Relaxed surfaces of CaMgPd (Pnma)

Miller indices refer to the conventional cell with roughly a = 7.3 Å, b = 4.3 Å, c = 8.5 Å. A slab's termination, or an adsorbate's site, needn't be the most stable one. Unless it was free, the lattice is the bulk crystal's, which may come from another functional.

A (101) slab (8 Ca, 8 Mg and 8 Pd atoms), relaxed in r2SCAN:
24
Lattice="4.3092 0 0 0 11.2147 0 0 0 24.5053" pbc="T T F"
Ca 3.232 10.694 7.443
Pd 1.077 8.568 7.785
Ca 1.077 5.605 7.854
Mg 3.232 2.816 8.329
Pd 1.077 1.205 8.854
Mg 3.232 7.796 9.127
Pd 3.232 5.074 9.863
Mg 1.077 9.907 9.994
Mg 1.077 3.474 10.481
Ca 3.232 0.983 11.085
Ca 1.077 6.882 11.481
Pd 3.232 9.102 11.558
Pd 1.077 2.113 12.947
Ca 3.232 4.332 13.025
Ca 1.077 10.231 13.42
Mg 3.232 7.74 14.024
Mg 3.232 1.307 14.511
Pd 1.077 6.14 14.642
Mg 1.077 3.419 15.378
Pd 3.232 10.01 15.651
Mg 1.077 8.398 16.177
Pd 3.232 2.647 16.72
Ca 3.232 5.609 16.651
Ca 1.077 0.521 17.062

A (101) slab with H added as an adsorbate (16 Ca, 1 H, 16 Mg and 16 Pd atoms), relaxed in r2SCAN with the first 30 atoms held:
49
Lattice="8.6183 0 0 0 11.2147 0 0 0 24.5053" pbc="T T F"
Ca 3.232 10.694 6.193
Ca 7.541 10.694 6.193
Pd 1.077 8.568 6.535
Pd 5.386 8.568 6.535
Ca 1.077 5.605 6.604
Ca 5.386 5.605 6.604
Mg 3.232 2.816 7.079
Mg 7.541 2.816 7.079
Pd 1.077 1.205 7.604
Pd 5.386 1.205 7.604
Mg 3.232 7.796 7.877
Mg 7.541 7.796 7.877
Pd 3.232 5.074 8.613
Pd 7.541 5.074 8.613
Mg 1.077 9.907 8.744
Mg 5.386 9.907 8.744
Mg 1.077 3.474 9.231
Mg 5.386 3.474 9.231
Ca 3.232 0.983 9.835
Ca 7.541 0.983 9.835
Ca 1.077 6.882 10.231
Ca 5.386 6.882 10.231
Pd 3.232 9.102 10.308
Pd 7.541 9.102 10.308
Pd 1.077 2.113 11.697
Pd 5.386 2.113 11.697
Ca 3.232 4.332 11.775
Ca 7.541 4.332 11.775
Ca 1.077 10.231 12.17
Ca 5.386 10.231 12.17
Mg 3.247 7.748 12.776
Mg 7.526 7.748 12.776
Pd 1.077 6.099 13.169
Mg 3.244 1.309 13.274
Mg 7.529 1.309 13.274
Pd 5.386 6.144 13.429
Mg 1.077 3.389 14.071
Mg 5.386 3.496 14.194
Pd 3.223 9.983 14.388
Pd 7.55 9.983 14.388
Mg 5.386 8.385 14.944
Mg 1.077 8.34 14.99
Ca 3.072 5.7 15.441
Ca 7.701 5.7 15.441
Pd 3.203 2.686 15.463
Pd 7.57 2.686 15.463
Ca 1.077 0.512 15.784
Ca 5.386 0.524 15.789
H 1.077 6.753 16.197

A (101) slab with H added as an adsorbate (16 Ca, 1 H, 16 Mg and 16 Pd atoms), relaxed in r2SCAN with the first 30 atoms held:
49
Lattice="8.6183 0 0 0 11.2147 0 0 0 24.5053" pbc="T T F"
Ca 3.232 10.694 6.193
Ca 7.541 10.694 6.193
Pd 1.077 8.568 6.535
Pd 5.386 8.568 6.535
Ca 1.077 5.605 6.604
Ca 5.386 5.605 6.604
Mg 3.232 2.816 7.079
Mg 7.541 2.816 7.079
Pd 1.077 1.205 7.604
Pd 5.386 1.205 7.604
Mg 3.232 7.796 7.877
Mg 7.541 7.796 7.877
Pd 3.232 5.074 8.613
Pd 7.541 5.074 8.613
Mg 1.077 9.907 8.744
Mg 5.386 9.907 8.744
Mg 1.077 3.474 9.231
Mg 5.386 3.474 9.231
Ca 3.232 0.983 9.835
Ca 7.541 0.983 9.835
Ca 1.077 6.882 10.231
Ca 5.386 6.882 10.231
Pd 3.232 9.102 10.308
Pd 7.541 9.102 10.308
Pd 1.077 2.113 11.697
Pd 5.386 2.113 11.697
Ca 3.232 4.332 11.775
Ca 7.541 4.332 11.775
Ca 1.077 10.231 12.17
Ca 5.386 10.231 12.17
Mg 3.232 7.723 12.759
Mg 7.541 7.755 12.774
Mg 3.232 1.322 13.238
Mg 7.541 1.291 13.292
Pd 1.06 6.149 13.37
Pd 5.404 6.149 13.37
Mg 1.093 3.43 14.112
Mg 5.371 3.43 14.112
Pd 3.232 9.977 14.325
Pd 7.541 9.997 14.412
Mg 1.082 8.392 14.929
Mg 5.382 8.392 14.93
Ca 3.232 5.6 15.376
Ca 7.541 5.618 15.396
Pd 3.232 2.612 15.494
Pd 7.541 2.661 15.459
Ca 1.157 0.531 15.836
Ca 5.307 0.53 15.836
H 3.233 1.491 16.817

A (101) slab with H added as an adsorbate (16 Ca, 1 H, 16 Mg and 16 Pd atoms), relaxed in r2SCAN with the first 30 atoms held:
49
Lattice="8.6183 0 0 0 11.2147 0 0 0 24.5053" pbc="T T F"
Ca 3.232 10.694 6.193
Ca 7.541 10.694 6.193
Pd 1.077 8.568 6.535
Pd 5.386 8.568 6.535
Ca 1.077 5.605 6.604
Ca 5.386 5.605 6.604
Mg 3.232 2.816 7.079
Mg 7.541 2.816 7.079
Pd 1.077 1.205 7.604
Pd 5.386 1.205 7.604
Mg 3.232 7.796 7.877
Mg 7.541 7.796 7.877
Pd 3.232 5.074 8.613
Pd 7.541 5.074 8.613
Mg 1.077 9.907 8.744
Mg 5.386 9.907 8.744
Mg 1.077 3.474 9.231
Mg 5.386 3.474 9.231
Ca 3.232 0.983 9.835
Ca 7.541 0.983 9.835
Ca 1.077 6.882 10.231
Ca 5.386 6.882 10.231
Pd 3.232 9.102 10.308
Pd 7.541 9.102 10.308
Pd 1.077 2.113 11.697
Pd 5.386 2.113 11.697
Ca 3.232 4.332 11.775
Ca 7.541 4.332 11.775
Ca 1.077 10.231 12.17
Ca 5.386 10.231 12.17
Mg 3.23 7.739 12.771
Mg 7.542 7.739 12.771
Mg 3.233 1.299 13.267
Mg 7.54 1.299 13.267
Pd 5.386 6.124 13.387
Pd 1.077 6.133 13.508
Mg 1.077 3.392 14.129
Mg 5.386 3.405 14.128
Pd 3.233 9.995 14.4
Pd 7.539 9.995 14.4
Mg 1.077 8.429 14.938
Mg 5.386 8.375 14.928
Ca 3.269 5.595 15.432
Ca 7.504 5.595 15.432
H 1.077 6.429 15.369
Pd 3.237 2.632 15.477
Pd 7.536 2.632 15.477
Ca 1.077 0.51 15.817
Ca 5.386 0.493 15.818

A (101) slab with S added as an adsorbate (16 Ca, 16 Mg, 16 Pd and 1 S atoms), relaxed in r2SCAN with the first 30 atoms held:
49
Lattice="8.6183 0 0 0 11.2147 0 0 0 24.5053" pbc="T T F"
Ca 3.232 10.694 6.193
Ca 7.541 10.694 6.193
Pd 1.077 8.568 6.535
Pd 5.386 8.568 6.535
Ca 1.077 5.605 6.604
Ca 5.386 5.605 6.604
Mg 3.232 2.816 7.079
Mg 7.541 2.816 7.079
Pd 1.077 1.205 7.604
Pd 5.386 1.205 7.604
Mg 3.232 7.796 7.877
Mg 7.541 7.796 7.877
Pd 3.232 5.074 8.613
Pd 7.541 5.074 8.613
Mg 1.077 9.907 8.744
Mg 5.386 9.907 8.744
Mg 1.077 3.474 9.231
Mg 5.386 3.474 9.231
Ca 3.232 0.983 9.835
Ca 7.541 0.983 9.835
Ca 1.077 6.882 10.231
Ca 5.386 6.882 10.231
Pd 3.232 9.102 10.308
Pd 7.541 9.102 10.308
Pd 1.077 2.113 11.697
Pd 5.386 2.113 11.697
Ca 3.232 4.332 11.775
Ca 7.541 4.332 11.775
Ca 1.077 10.231 12.17
Ca 5.386 10.231 12.17
Mg 3.226 7.72 12.793
Mg 7.547 7.72 12.793
Mg 3.244 1.315 13.244
Mg 7.529 1.315 13.244
Pd 1.077 6.088 13.191
Pd 5.386 6.148 13.421
Mg 1.077 3.397 14.086
Mg 5.386 3.48 14.172
Pd 3.233 10.013 14.339
Pd 7.54 10.013 14.339
Mg 5.386 8.396 14.888
Mg 1.077 8.356 15.036
Pd 3.219 2.621 15.448
Pd 7.554 2.621 15.448
Ca 3.101 5.634 15.586
Ca 7.672 5.634 15.586
Ca 1.077 0.515 15.791
Ca 5.386 0.514 15.788
S 1.077 6.805 16.863

A (101) slab with S added as an adsorbate (16 Ca, 16 Mg, 16 Pd and 1 S atoms), relaxed in r2SCAN with the first 30 atoms held:
49
Lattice="8.6183 0 0 0 11.2147 0 0 0 24.5053" pbc="T T F"
Ca 3.232 10.694 6.193
Ca 7.541 10.694 6.193
Pd 1.077 8.568 6.535
Pd 5.386 8.568 6.535
Ca 1.077 5.605 6.604
Ca 5.386 5.605 6.604
Mg 3.232 2.816 7.079
Mg 7.541 2.816 7.079
Pd 1.077 1.205 7.604
Pd 5.386 1.205 7.604
Mg 3.232 7.796 7.877
Mg 7.541 7.796 7.877
Pd 3.232 5.074 8.613
Pd 7.541 5.074 8.613
Mg 1.077 9.907 8.744
Mg 5.386 9.907 8.744
Mg 1.077 3.474 9.231
Mg 5.386 3.474 9.231
Ca 3.232 0.983 9.835
Ca 7.541 0.983 9.835
Ca 1.077 6.882 10.231
Ca 5.386 6.882 10.231
Pd 3.232 9.102 10.308
Pd 7.541 9.102 10.308
Pd 1.077 2.113 11.697
Pd 5.386 2.113 11.697
Ca 3.232 4.332 11.775
Ca 7.541 4.332 11.775
Ca 1.077 10.231 12.17
Ca 5.386 10.231 12.17
Mg 3.267 7.736 12.82
Mg 7.506 7.736 12.82
Mg 3.247 1.313 13.271
Mg 7.526 1.313 13.271
Pd 1.077 6.2 13.291
Pd 5.386 6.105 13.446
Mg 1.077 3.446 14.022
Mg 5.386 3.4 14.184
Pd 3.241 10.025 14.415
Pd 7.532 10.025 14.415
Mg 1.077 8.465 14.925
Mg 5.386 8.368 14.953
Pd 3.203 2.641 15.5
Pd 7.57 2.641 15.5
Ca 3.055 5.55 15.497
Ca 7.718 5.55 15.497
Ca 5.386 0.534 15.787
Ca 1.077 0.654 15.863
S 1.077 3.744 16.554
